Relaxed structures from a DFT study of S on Ga's site in free-standing monolayer GaS

They can include metastable forms and reference structures, such as a clean host or a free molecule. Learned potentials proposed many of the starting structures, and made any amorphous part.

A slab (Ga71S73, charge +2, net moment 1 μB), relaxed in r2SCAN+rVV10:
144
Lattice="21.4627 0 0 -10.7314 18.5873 0 0 0 21" pbc="T T F"
S 17.844 2.047 8.178
S 3.616 2.087 8.168
S 7.178 2.068 8.202
S 10.738 2.064 8.208
S 14.296 2.065 8.207
S 0.021 2.159 8.214
S -1.793 5.178 8.187
S 1.806 5.196 8.157
S 5.38 5.182 8.202
S 8.953 5.169 8.212
S 12.525 5.165 8.223
S 16.096 5.16 8.224
S -3.586 8.257 8.227
S -0.007 8.257 8.215
S 3.577 8.27 8.207
S 7.157 8.267 8.208
S 10.735 8.264 8.223
S 14.309 8.261 8.23
S 8.937 11.348 8.207
S -5.373 11.353 8.227
S -1.798 11.353 8.216
S 1.773 11.351 8.211
S 5.35 11.351 8.205
S 12.517 11.359 8.224
S -7.143 14.445 8.187
S -0.014 14.447 8.211
S 10.695 14.429 8.178
S -3.584 14.452 8.215
S -8.851 17.525 8.214
S -1.781 17.549 8.207
S 1.774 17.545 8.205
S -5.328 17.553 8.157
S 3.554 14.443 8.252
S 7.142 14.444 8.308
S 5.348 17.55 8.308
S 8.871 17.513 8.303
Ga 0.01 0.006 8.774
Ga 19.589 3.13 9.219
Ga 12.506 15.399 9.219
Ga 7.179 0.003 9.275
Ga 10.726 0.004 9.287
Ga 14.243 0.019 9.301
Ga 3.702 0.054 9.261
Ga 5.415 3.126 9.269
Ga 8.962 3.106 9.283
Ga 12.511 3.102 9.292
Ga 16.061 3.105 9.293
Ga 1.898 3.179 9.261
Ga 0.015 6.195 9.27
Ga 3.592 6.215 9.275
Ga 7.171 6.208 9.283
Ga 10.736 6.198 9.291
Ga 14.305 6.198 9.299
Ga 17.879 6.2 9.295
Ga -1.795 9.294 9.294
Ga 1.784 9.291 9.289
Ga 5.367 9.287 9.287
Ga 8.942 9.284 9.292
Ga 12.52 9.289 9.299
Ga 16.093 9.291 9.307
Ga 7.139 12.325 9.301
Ga -3.58 12.386 9.294
Ga -0.012 12.384 9.294
Ga 3.558 12.357 9.298
Ga 10.72 12.357 9.293
Ga 14.31 12.383 9.295
Ga -5.359 15.502 9.27
Ga -1.793 15.486 9.288
Ga 1.75 15.489 9.298
Ga 5.321 15.463 9.322
Ga 17.816 0.061 9.369
Ga 8.961 15.398 9.369
S 0.775 0.447 11.215
Ga 19.551 3.081 11.633
Ga 12.444 15.39 11.633
Ga 7.186 0.007 11.723
Ga 10.724 0.003 11.727
Ga 14.243 0.011 11.736
Ga 3.766 0.059 11.689
Ga 5.425 3.132 11.711
Ga 8.965 3.108 11.722
Ga 12.515 3.101 11.732
Ga 16.073 3.089 11.738
Ga 1.934 3.232 11.689
Ga 0.017 6.183 11.711
Ga 3.6 6.219 11.723
Ga 7.174 6.21 11.722
Ga 10.739 6.2 11.733
Ga 14.31 6.197 11.74
Ga 17.89 6.175 11.739
Ga -1.797 9.288 11.731
Ga 1.779 9.282 11.727
Ga 5.365 9.285 11.727
Ga 8.944 9.287 11.732
Ga 12.522 9.294 11.74
Ga 16.092 9.29 11.747
Ga 7.132 12.329 11.736
Ga -3.586 12.387 11.731
Ga -0.018 12.381 11.733
Ga 3.551 12.35 11.737
Ga 10.712 12.374 11.738
Ga 14.293 12.405 11.739
Ga -5.368 15.51 11.711
Ga -1.803 15.486 11.727
Ga 1.74 15.487 11.737
Ga 5.315 15.46 11.779
Ga 8.917 15.52 11.822
Ga 7.168 18.549 11.822
S 0.088 1.929 12.51
S -9.016 17.698 12.51
S 8.949 17.558 12.723
S 3.622 2.091 12.789
S 7.176 2.072 12.794
S 10.735 2.065 12.806
S 14.298 2.064 12.82
S 17.878 2.06 12.826
S -1.746 5.079 12.781
S 16.103 5.15 12.809
S 1.808 5.202 12.843
S 5.382 5.178 12.794
S 8.951 5.167 12.799
S 12.524 5.163 12.806
S -3.573 8.238 12.81
S -0.011 8.234 12.793
S 3.576 8.263 12.804
S 7.156 8.264 12.806
S 10.733 8.264 12.806
S 14.307 8.259 12.815
S -1.805 11.349 12.809
S 1.763 11.338 12.815
S 5.343 11.336 12.82
S -5.383 11.374 12.81
S 8.937 11.35 12.82
S 12.511 11.37 12.809
S -0.03 14.444 12.815
S 3.527 14.427 12.798
S 7.118 14.407 12.769
S -7.205 14.535 12.781
S -3.606 14.46 12.793
S 10.723 14.452 12.825
S 1.758 17.546 12.821
S 5.305 17.548 12.769
S -5.322 17.552 12.843
S -1.787 17.552 12.804

A slab (Ga71S73, net moment 1 μB), relaxed in r2SCAN+rVV10:
144
Lattice="21.4627 0 0 -10.7314 18.5873 0 0 0 21" pbc="T T F"
S -7.12 14.416 8.133
S -8.821 17.482 8.051
S -5.31 17.55 8.124
S 3.568 2.094 8.212
S 7.165 2.069 8.2
S 10.747 2.064 8.212
S 14.327 2.059 8.24
S 16.109 5.146 8.243
S 1.786 5.172 8.222
S 5.366 5.17 8.208
S 8.949 5.162 8.207
S 12.531 5.156 8.219
S -3.572 8.245 8.226
S -0.003 8.25 8.233
S 14.316 8.246 8.213
S 3.573 8.262 8.214
S 7.152 8.256 8.204
S 10.734 8.252 8.203
S -5.357 11.337 8.197
S -1.783 11.348 8.208
S 8.929 11.343 8.197
S 12.519 11.344 8.193
S 1.788 11.356 8.217
S 5.357 11.356 8.205
S -3.56 14.446 8.187
S 10.674 14.427 8.155
S 0.012 14.453 8.21
S 3.587 14.461 8.233
S 7.151 14.457 8.247
S -1.762 17.554 8.2
S 1.811 17.552 8.221
S 17.898 2.041 8.29
S 0.007 2.096 8.261
S -1.781 5.137 8.276
S 8.923 17.517 8.278
S 5.401 17.558 8.28
Ga -10.636 18.508 8.93
Ga 12.514 15.407 9.138
Ga 3.649 0 9.203
Ga -5.354 15.494 9.223
Ga 10.753 -0.001 9.286
Ga 1.813 3.134 9.349
Ga 5.383 3.109 9.278
Ga 8.957 3.098 9.28
Ga 12.533 3.093 9.3
Ga 16.1 3.09 9.34
Ga 0.01 6.194 9.327
Ga 3.579 6.203 9.293
Ga 7.16 6.196 9.281
Ga 10.739 6.19 9.284
Ga 14.315 6.186 9.301
Ga 17.885 6.19 9.322
Ga -1.79 9.29 9.298
Ga 1.788 9.294 9.295
Ga 5.366 9.295 9.281
Ga 8.942 9.284 9.277
Ga 12.522 9.28 9.277
Ga 16.1 9.281 9.289
Ga -3.573 12.382 9.27
Ga 0.001 12.389 9.287
Ga 3.578 12.391 9.295
Ga 7.145 12.378 9.29
Ga 10.72 12.37 9.261
Ga 14.315 12.371 9.255
Ga -1.777 15.487 9.271
Ga 1.796 15.488 9.299
Ga 5.367 15.485 9.342
Ga -3.554 18.584 9.259
Ga 3.589 18.582 9.322
Ga 17.881 0.006 9.442
Ga 19.649 3.087 9.384
Ga 8.938 15.434 9.385
S 0.682 0.358 11.151
Ga 3.686 0.02 11.628
Ga 12.443 15.397 11.556
Ga 7.167 0.002 11.703
Ga 10.737 -0.001 11.723
Ga 5.377 3.11 11.714
Ga 8.953 3.1 11.717
Ga 12.528 3.094 11.737
Ga 3.586 6.22 11.732
Ga 7.161 6.197 11.718
Ga 10.737 6.195 11.722
Ga 14.311 6.193 11.739
Ga -1.799 9.305 11.735
Ga 1.786 9.302 11.732
Ga 5.367 9.3 11.718
Ga 8.943 9.29 11.714
Ga 12.519 9.292 11.714
Ga 16.085 9.306 11.727
Ga -3.588 12.396 11.705
Ga -0.009 12.395 11.724
Ga 3.571 12.391 11.733
Ga 7.137 12.385 11.725
Ga 10.71 12.388 11.701
Ga 14.29 12.407 11.695
Ga -5.372 15.508 11.664
Ga -1.795 15.491 11.708
Ga 1.781 15.488 11.737
Ga 16.107 3.082 11.778
Ga 19.662 3.106 11.821
Ga 1.781 3.17 11.784
Ga 0.008 6.213 11.766
Ga 17.872 6.213 11.758
Ga 5.361 15.486 11.781
Ga 8.904 15.573 11.829
Ga 3.577 18.575 11.757
Ga 7.24 18.516 11.884
S -9.058 17.635 12.415
S -7.203 14.524 12.718
S 3.586 2.046 12.761
S 7.159 2.063 12.781
S 10.729 2.064 12.799
S 14.298 2.062 12.828
S -1.797 5.204 12.839
S 5.373 5.166 12.795
S 8.946 5.162 12.793
S 12.518 5.164 12.806
S 16.091 5.169 12.828
S -3.592 8.288 12.815
S -0.007 8.287 12.816
S 3.585 8.279 12.802
S 7.156 8.26 12.79
S 10.733 8.262 12.791
S 14.303 8.268 12.8
S 5.355 11.346 12.803
S -5.388 11.389 12.783
S -1.807 11.374 12.797
S 1.775 11.364 12.803
S 8.94 11.351 12.786
S 12.514 11.367 12.77
S 3.551 14.444 12.819
S 7.129 14.405 12.825
S 10.743 14.447 12.773
S -3.607 14.468 12.761
S -0.022 14.458 12.797
S -5.35 17.545 12.788
S 1.768 17.55 12.814
S 5.324 17.545 12.848
S -1.794 17.554 12.784
S 17.88 2.065 12.871
S 0.011 2.232 12.944
S 1.818 5.234 12.86
S 8.906 17.495 12.949

A slab (Ga71S73, net moment 1 μB), relaxed in r2SCAN+rVV10:
144
Lattice="21.4627 0 0 -10.7314 18.5873 0 0 0 21" pbc="T T F"
S -8.808 17.472 7.877
S -5.345 11.325 8.04
S 8.93 11.336 8.032
S 12.525 11.332 8.026
S -7.111 14.4 7.956
S -3.554 14.445 8.03
S 10.694 14.423 7.983
S -5.315 17.554 7.983
S 3.54 2.125 8.084
S 7.153 2.074 8.065
S 10.746 2.066 8.077
S 14.338 2.066 8.11
S 16.117 5.142 8.111
S 5.36 5.168 8.07
S 8.946 5.159 8.065
S 12.534 5.151 8.081
S -3.557 8.23 8.088
S 0 8.233 8.11
S 7.147 8.25 8.057
S 10.734 8.243 8.051
S 14.322 8.236 8.067
S 3.564 8.251 8.073
S -1.777 11.341 8.068
S 1.787 11.35 8.076
S 5.353 11.349 8.053
S 7.138 14.444 8.056
S 0.012 14.455 8.062
S 3.58 14.46 8.073
S 8.916 17.519 8.054
S -1.765 17.56 8.056
S 1.811 17.56 8.083
S 5.398 17.566 8.122
S 0.011 2.049 8.171
S 17.936 2.074 8.201
S -1.766 5.098 8.216
S 1.772 5.128 8.18
Ga -10.612 18.453 8.806
Ga 3.64 0.023 9.021
Ga 12.54 15.403 8.977
Ga 7.173 0.002 9.116
Ga 10.747 0.002 9.148
Ga 5.366 3.112 9.149
Ga 8.95 3.098 9.142
Ga 7.153 6.19 9.141
Ga 10.737 6.185 9.14
Ga -5.351 9.27 9.14
Ga 5.358 9.284 9.134
Ga 8.941 9.276 9.121
Ga 12.526 9.272 9.12
Ga -3.57 12.38 9.118
Ga 0.002 12.389 9.143
Ga 3.575 12.388 9.141
Ga 7.146 12.372 9.12
Ga 10.726 12.361 9.087
Ga 14.324 12.36 9.087
Ga 8.934 15.448 9.134
Ga -5.357 15.482 9.06
Ga -1.779 15.489 9.122
Ga 1.793 15.49 9.149
Ga 14.321 0.003 9.179
Ga 17.903 0.007 9.234
Ga 12.534 3.093 9.164
Ga 16.11 3.098 9.222
Ga 3.582 6.198 9.175
Ga 14.322 6.18 9.163
Ga 17.891 6.182 9.206
Ga -1.783 9.281 9.168
Ga 1.785 9.286 9.164
Ga 5.366 15.482 9.16
Ga 1.778 3.085 9.328
Ga 0.004 6.195 9.252
Ga -1.759 3.059 9.383
S -10.597 18.451 11.131
Ga 3.63 0.086 11.442
Ga 12.497 15.39 11.397
Ga 10.721 12.374 11.525
Ga 14.299 12.392 11.528
Ga -5.383 15.498 11.498
Ga 7.139 0.008 11.558
Ga 10.723 0.003 11.586
Ga 14.3 0.004 11.616
Ga 5.35 3.115 11.588
Ga 8.942 3.098 11.579
Ga 12.524 3.095 11.602
Ga -3.587 6.227 11.636
Ga 3.586 6.231 11.605
Ga 7.154 6.193 11.578
Ga 10.733 6.19 11.577
Ga 14.313 6.19 11.601
Ga -5.372 9.306 11.577
Ga -1.795 9.31 11.607
Ga 1.787 9.307 11.603
Ga 5.365 9.301 11.571
Ga 8.944 9.284 11.558
Ga 12.52 9.284 11.557
Ga -3.588 12.402 11.554
Ga -0.007 12.403 11.579
Ga 3.574 12.396 11.578
Ga 7.146 12.376 11.557
Ga -1.799 15.498 11.559
Ga 1.779 15.494 11.586
Ga 5.358 15.482 11.596
Ga 8.908 15.488 11.572
Ga 16.117 3.1 11.658
Ga 0.001 6.223 11.686
Ga 7.168 18.582 11.675
Ga -1.665 3.078 11.848
Ga 1.659 3.096 11.792
S -9.078 17.595 12.247
S 7.146 2.062 12.641
S 7.158 8.265 12.64
S 10.732 8.263 12.639
S 14.301 8.273 12.65
S -5.387 11.389 12.628
S 5.367 11.362 12.645
S 8.948 11.355 12.622
S 12.515 11.366 12.606
S 7.144 14.422 12.649
S -7.187 14.49 12.572
S -3.613 14.48 12.607
S -0.021 14.47 12.649
S 10.744 14.454 12.575
S -5.426 17.552 12.59
S -1.817 17.557 12.64
S 3.585 2.039 12.657
S 10.723 2.064 12.662
S 14.298 2.064 12.696
S 17.877 2.053 12.749
S -1.827 5.249 12.738
S 1.839 5.249 12.719
S 5.375 5.171 12.668
S 8.944 5.162 12.652
S 12.514 5.166 12.666
S 16.086 5.179 12.707
S -3.599 8.31 12.684
S -0.003 8.318 12.706
S 3.594 8.3 12.672
S -1.807 11.393 12.653
S 1.783 11.383 12.658
S 3.565 14.456 12.661
S 5.345 17.537 12.685
S 8.868 17.46 12.748
S 1.769 17.553 12.67
S 0.021 2.359 13.123

A slab (Ga71S73, net moment 3 μB), relaxed in r2SCAN+rVV10:
144
Lattice="21.4627 0 0 -10.7314 18.5873 0 0 0 21" pbc="T T F"
S 0 2.127 8.149
S -8.889 17.524 8.149
S 8.89 17.524 8.149
S 3.576 2.064 8.224
S 7.155 2.066 8.207
S 10.732 2.066 8.207
S 14.308 2.066 8.206
S 17.887 2.065 8.223
S -1.79 5.165 8.216
S 1.791 5.165 8.216
S 5.367 5.163 8.207
S 8.943 5.163 8.207
S 12.52 5.163 8.207
S 16.097 5.163 8.206
S -3.577 8.262 8.206
S 0 8.261 8.208
S 3.578 8.262 8.205
S 7.155 8.261 8.207
S 10.732 8.261 8.207
S 14.308 8.261 8.207
S -5.365 11.358 8.206
S -1.788 11.359 8.207
S 1.789 11.359 8.207
S 5.365 11.358 8.205
S 8.944 11.359 8.206
S 12.52 11.359 8.207
S -7.153 14.455 8.217
S -3.577 14.457 8.208
S 0 14.457 8.207
S 3.578 14.457 8.208
S 7.154 14.455 8.216
S 10.732 14.459 8.224
S -5.363 17.555 8.217
S -1.788 17.554 8.206
S 1.788 17.554 8.205
S 5.363 17.555 8.215
Ga 0 0 8.965
Ga 3.587 0.003 9.303
Ga 7.161 0.002 9.285
Ga 10.732 0 9.281
Ga 14.303 0.002 9.284
Ga 17.875 0.004 9.302
Ga 1.796 3.105 9.303
Ga 5.373 3.102 9.288
Ga 8.944 3.099 9.282
Ga 12.52 3.099 9.282
Ga 16.09 3.102 9.287
Ga 19.667 3.105 9.302
Ga -3.582 6.2 9.284
Ga 0 6.2 9.289
Ga 3.582 6.2 9.284
Ga 7.155 6.196 9.282
Ga 10.732 6.196 9.281
Ga 14.308 6.196 9.282
Ga -5.365 9.294 9.281
Ga -1.789 9.294 9.281
Ga 1.79 9.294 9.281
Ga 5.366 9.294 9.28
Ga 8.944 9.293 9.281
Ga 12.52 9.293 9.282
Ga -7.153 12.385 9.284
Ga -3.577 12.391 9.282
Ga 0 12.391 9.281
Ga 3.578 12.391 9.281
Ga 7.153 12.385 9.284
Ga 10.732 12.383 9.288
Ga -5.362 15.487 9.29
Ga -1.788 15.49 9.282
Ga 1.788 15.49 9.281
Ga 5.362 15.488 9.289
Ga 8.941 15.479 9.302
Ga 12.523 15.48 9.303
S 0.001 -0.001 11.244
Ga 7.163 0.001 11.721
Ga 10.732 0 11.718
Ga 14.301 0.001 11.72
Ga -1.767 3.1 11.74
Ga 1.768 3.1 11.741
Ga 5.364 3.097 11.725
Ga 8.943 3.099 11.72
Ga 12.521 3.099 11.719
Ga 16.099 3.097 11.724
Ga -3.582 6.202 11.72
Ga 0 6.201 11.726
Ga 3.583 6.202 11.72
Ga 7.155 6.195 11.719
Ga 10.732 6.196 11.719
Ga 14.308 6.195 11.719
Ga -5.365 9.294 11.718
Ga -1.789 9.295 11.719
Ga 1.79 9.295 11.719
Ga 5.366 9.294 11.718
Ga 8.944 9.294 11.719
Ga 12.52 9.294 11.719
Ga -7.151 12.384 11.721
Ga -3.576 12.39 11.719
Ga 0 12.392 11.718
Ga 3.577 12.39 11.719
Ga 7.152 12.384 11.72
Ga 10.732 12.394 11.724
Ga -8.93 15.507 11.741
Ga -5.36 15.487 11.727
Ga -1.787 15.49 11.719
Ga 1.787 15.49 11.719
Ga 5.361 15.487 11.726
Ga 8.93 15.507 11.74
Ga -7.162 18.567 11.741
Ga 7.163 18.568 11.74
S 0 2.139 12.849
S 3.574 2.063 12.786
S 7.156 2.066 12.796
S 10.732 2.066 12.792
S 14.307 2.066 12.795
S 17.889 2.063 12.785
S -1.796 5.179 12.795
S 1.796 5.18 12.795
S 5.367 5.164 12.795
S 8.944 5.164 12.793
S 12.52 5.164 12.793
S 16.096 5.164 12.795
S -3.579 8.266 12.794
S 0 8.268 12.795
S 3.579 8.266 12.794
S 7.155 8.261 12.791
S 10.732 8.26 12.793
S 14.309 8.261 12.791
S -5.362 11.355 12.794
S -1.787 11.359 12.793
S 1.788 11.359 12.792
S 5.363 11.355 12.794
S 8.943 11.357 12.795
S 12.52 11.357 12.795
S -7.143 14.442 12.795
S 7.144 14.442 12.794
S -3.571 14.453 12.796
S 0.001 14.456 12.792
S 3.572 14.454 12.795
S 10.732 14.461 12.785
S 8.879 17.518 12.849
S -5.347 17.553 12.796
S -1.783 17.554 12.795
S 1.784 17.554 12.794
S 5.348 17.553 12.795
S -8.878 17.518 12.851

A slab (Ga71S73, charge +1), relaxed in r2SCAN+rVV10:
144
Lattice="21.4627 0 0 -10.7314 18.5873 0 0 0 21" pbc="T T F"
S 17.844 2.032 8.172
S 3.616 2.088 8.173
S 7.18 2.07 8.205
S 10.742 2.066 8.206
S 14.302 2.058 8.215
S 0.02 2.154 8.221
S -1.792 5.175 8.19
S 1.808 5.195 8.162
S 5.383 5.183 8.205
S 8.957 5.171 8.208
S 12.527 5.166 8.214
S 16.097 5.161 8.223
S -3.584 8.258 8.223
S -0.005 8.258 8.215
S 3.581 8.273 8.209
S 7.161 8.27 8.207
S 10.737 8.266 8.214
S 14.31 8.262 8.221
S -5.371 11.354 8.223
S -1.796 11.354 8.212
S 1.78 11.356 8.214
S 5.356 11.36 8.209
S 8.933 11.356 8.215
S 12.518 11.36 8.223
S -7.146 14.447 8.189
S 10.682 14.437 8.171
S -3.582 14.453 8.214
S -0.006 14.45 8.214
S 3.571 14.453 8.227
S 7.141 14.455 8.234
S -8.855 17.527 8.22
S 1.785 17.546 8.209
S 5.358 17.544 8.234
S -5.328 17.555 8.161
S -1.776 17.552 8.208
S 8.863 17.508 8.269
Ga 10.718 18.579 8.765
Ga 19.576 3.117 9.219
Ga 12.487 15.395 9.218
Ga 7.183 0.003 9.276
Ga 10.742 0.002 9.286
Ga 3.694 0.051 9.264
Ga 5.416 3.127 9.271
Ga 8.97 3.11 9.283
Ga 12.521 3.102 9.29
Ga 16.075 3.095 9.289
Ga 1.891 3.174 9.265
Ga 0.013 6.195 9.27
Ga 3.594 6.219 9.276
Ga 7.178 6.213 9.283
Ga 10.743 6.202 9.29
Ga 14.305 6.199 9.297
Ga 17.879 6.2 9.293
Ga -1.795 9.295 9.291
Ga 1.788 9.297 9.287
Ga 5.373 9.302 9.286
Ga 8.947 9.293 9.29
Ga 12.521 9.289 9.296
Ga 16.092 9.29 9.303
Ga -3.579 12.385 9.291
Ga -0.007 12.387 9.291
Ga 3.569 12.387 9.295
Ga 7.138 12.38 9.298
Ga 10.718 12.374 9.289
Ga 14.309 12.383 9.292
Ga -5.36 15.501 9.269
Ga -1.786 15.487 9.286
Ga 1.78 15.484 9.295
Ga 5.349 15.479 9.326
Ga 3.559 18.579 9.298
Ga 17.796 0.03 9.387
Ga 8.925 15.397 9.386
S 0.766 0.442 11.212
Ga 19.537 3.067 11.633
Ga 12.425 15.386 11.632
Ga 7.191 0.007 11.721
Ga 10.741 0.002 11.723
Ga 3.755 0.054 11.69
Ga 5.425 3.132 11.712
Ga 8.973 3.112 11.721
Ga 12.526 3.101 11.728
Ga 16.088 3.077 11.734
Ga 1.924 3.225 11.691
Ga 0.015 6.184 11.71
Ga 3.602 6.223 11.722
Ga 7.182 6.215 11.721
Ga 10.746 6.204 11.729
Ga 14.311 6.197 11.735
Ga 17.889 6.174 11.735
Ga -1.797 9.289 11.727
Ga 1.783 9.289 11.725
Ga 5.372 9.3 11.723
Ga 8.948 9.297 11.728
Ga 12.522 9.295 11.735
Ga 16.091 9.29 11.742
Ga -3.585 12.387 11.727
Ga -0.013 12.384 11.729
Ga 3.563 12.381 11.734
Ga 7.132 12.389 11.735
Ga 10.709 12.394 11.734
Ga 14.292 12.405 11.735
Ga -5.368 15.508 11.709
Ga -1.795 15.487 11.724
Ga 1.772 15.482 11.734
Ga 3.564 18.569 11.735
Ga 5.345 15.477 11.766
Ga 8.893 15.558 11.822
Ga 7.189 18.509 11.823
S 0.083 1.924 12.507
S -9.023 17.696 12.506
S 17.879 2.049 12.827
S 3.621 2.09 12.788
S 7.18 2.074 12.791
S 10.741 2.066 12.802
S 14.304 2.057 12.803
S -1.746 5.078 12.774
S 16.103 5.149 12.802
S 1.809 5.203 12.839
S 5.386 5.181 12.792
S 8.956 5.17 12.801
S 12.527 5.164 12.807
S -3.572 8.24 12.807
S -0.009 8.237 12.79
S 3.581 8.268 12.799
S 7.16 8.268 12.802
S 10.736 8.267 12.807
S 14.308 8.261 12.815
S 1.77 11.344 12.804
S 5.351 11.347 12.809
S -5.382 11.374 12.807
S -1.803 11.35 12.806
S 8.934 11.359 12.803
S 12.511 11.371 12.801
S -0.022 14.448 12.804
S 3.545 14.438 12.814
S 7.119 14.421 12.828
S -7.206 14.536 12.773
S -3.602 14.46 12.789
S 10.714 14.459 12.827
S 1.771 17.547 12.808
S 5.317 17.541 12.829
S 8.931 17.548 12.824
S -5.321 17.552 12.838
S -1.781 17.554 12.799

A slab (Ga71S73, charge +2, net moment 1 μB), relaxed in HSE06:
144
Lattice="21.5908 0 0 -10.7954 18.6982 0 0 0 21" pbc="T T F"
S 3.652 2.109 8.159
S 7.234 2.088 8.195
S 10.813 2.084 8.205
S 14.389 2.083 8.206
S 17.96 2.069 8.194
S 0.034 2.183 8.195
S -1.796 5.214 8.188
S 1.827 5.231 8.159
S 5.425 5.22 8.195
S 9.019 5.207 8.202
S 12.608 5.203 8.215
S 16.198 5.2 8.22
S -3.599 8.311 8.226
S 0.001 8.312 8.213
S 3.608 8.325 8.204
S 7.211 8.322 8.205
S 10.811 8.317 8.215
S 14.403 8.315 8.223
S -5.397 11.425 8.226
S -1.802 11.425 8.213
S 1.795 11.426 8.215
S 5.391 11.425 8.201
S 8.999 11.42 8.206
S 12.602 11.428 8.22
S -7.178 14.536 8.188
S -3.596 14.543 8.213
S -0.002 14.54 8.215
S 3.586 14.536 8.219
S 10.771 14.519 8.189
S -8.888 17.635 8.195
S -5.351 17.665 8.159
S -1.782 17.661 8.204
S 1.795 17.654 8.201
S 7.186 14.534 8.294
S 8.936 17.624 8.312
S 5.385 17.654 8.301
Ga 0.035 0.019 8.706
Ga 3.735 0.068 9.25
Ga 19.725 3.159 9.212
Ga 12.596 15.502 9.211
Ga 7.235 0.013 9.263
Ga 10.802 0.01 9.275
Ga 14.331 0.025 9.293
Ga 17.92 0.06 9.335
Ga 9.027 3.136 9.271
Ga 12.592 3.133 9.282
Ga 16.153 3.14 9.287
Ga 1.927 3.201 9.25
Ga 5.464 3.155 9.254
Ga -3.6 6.245 9.286
Ga 0.025 6.241 9.261
Ga 10.81 6.241 9.281
Ga 14.393 6.244 9.291
Ga 3.628 6.259 9.263
Ga 7.23 6.25 9.271
Ga 5.41 9.35 9.275
Ga 9.009 9.339 9.281
Ga 12.604 9.343 9.29
Ga -5.396 9.35 9.298
Ga -1.798 9.355 9.285
Ga 1.804 9.351 9.278
Ga 7.187 12.401 9.292
Ga 10.795 12.421 9.286
Ga -7.187 12.458 9.286
Ga -3.593 12.464 9.285
Ga -0.005 12.462 9.284
Ga 3.591 12.451 9.287
Ga 9.011 15.485 9.336
Ga -5.378 15.599 9.261
Ga -1.795 15.585 9.278
Ga 1.783 15.583 9.287
Ga 5.348 15.55 9.318
S 0.778 0.449 11.243
Ga 19.69 3.106 11.648
Ga 12.533 15.497 11.647
Ga 7.241 0.018 11.734
Ga 10.797 0.01 11.74
Ga 14.325 0.017 11.749
Ga 3.798 0.076 11.701
Ga 9.03 3.138 11.734
Ga 12.595 3.133 11.747
Ga 5.475 3.161 11.722
Ga 1.965 3.251 11.702
Ga 0.027 6.228 11.726
Ga 10.812 6.243 11.746
Ga 3.636 6.263 11.734
Ga 7.233 6.252 11.734
Ga -1.8 9.348 11.746
Ga 1.799 9.342 11.741
Ga 5.407 9.346 11.739
Ga 9.01 9.342 11.746
Ga 7.178 12.4 11.748
Ga -3.6 12.465 11.746
Ga -0.013 12.458 11.747
Ga -5.389 15.607 11.725
Ga -1.806 15.585 11.741
Ga 16.163 3.124 11.753
Ga -3.59 6.219 11.755
Ga 14.398 6.242 11.756
Ga -5.397 9.35 11.762
Ga 12.605 9.349 11.755
Ga 3.582 12.442 11.751
Ga 10.787 12.438 11.752
Ga -7.205 12.48 11.754
Ga 5.337 15.544 11.784
Ga 1.771 15.579 11.751
Ga 8.951 15.568 11.841
Ga 7.164 18.665 11.846
S 0.121 1.939 12.527
S -9.056 17.833 12.526
S 8.99 17.655 12.643
S 3.663 2.115 12.796
S 7.231 2.093 12.799
S 10.807 2.084 12.81
S 14.388 2.082 12.826
S 17.991 2.076 12.817
S -1.75 5.114 12.787
S 1.831 5.236 12.841
S 5.428 5.216 12.798
S 9.015 5.205 12.811
S 12.606 5.201 12.819
S 16.205 5.189 12.82
S -3.587 8.292 12.818
S -0.002 8.288 12.801
S 3.607 8.316 12.808
S 7.208 8.318 12.81
S 10.807 8.317 12.818
S 14.4 8.314 12.828
S -5.408 11.446 12.818
S -1.809 11.421 12.818
S 1.784 11.412 12.813
S 5.381 11.407 12.827
S 8.997 11.42 12.825
S 12.596 11.44 12.819
S -0.021 14.537 12.813
S 3.555 14.518 12.834
S 7.152 14.488 12.792
S 10.793 14.544 12.818
S -7.242 14.626 12.785
S -3.619 14.552 12.801
S 5.327 17.647 12.788
S -5.346 17.666 12.84
S -1.79 17.664 12.808
S 1.774 17.654 12.828
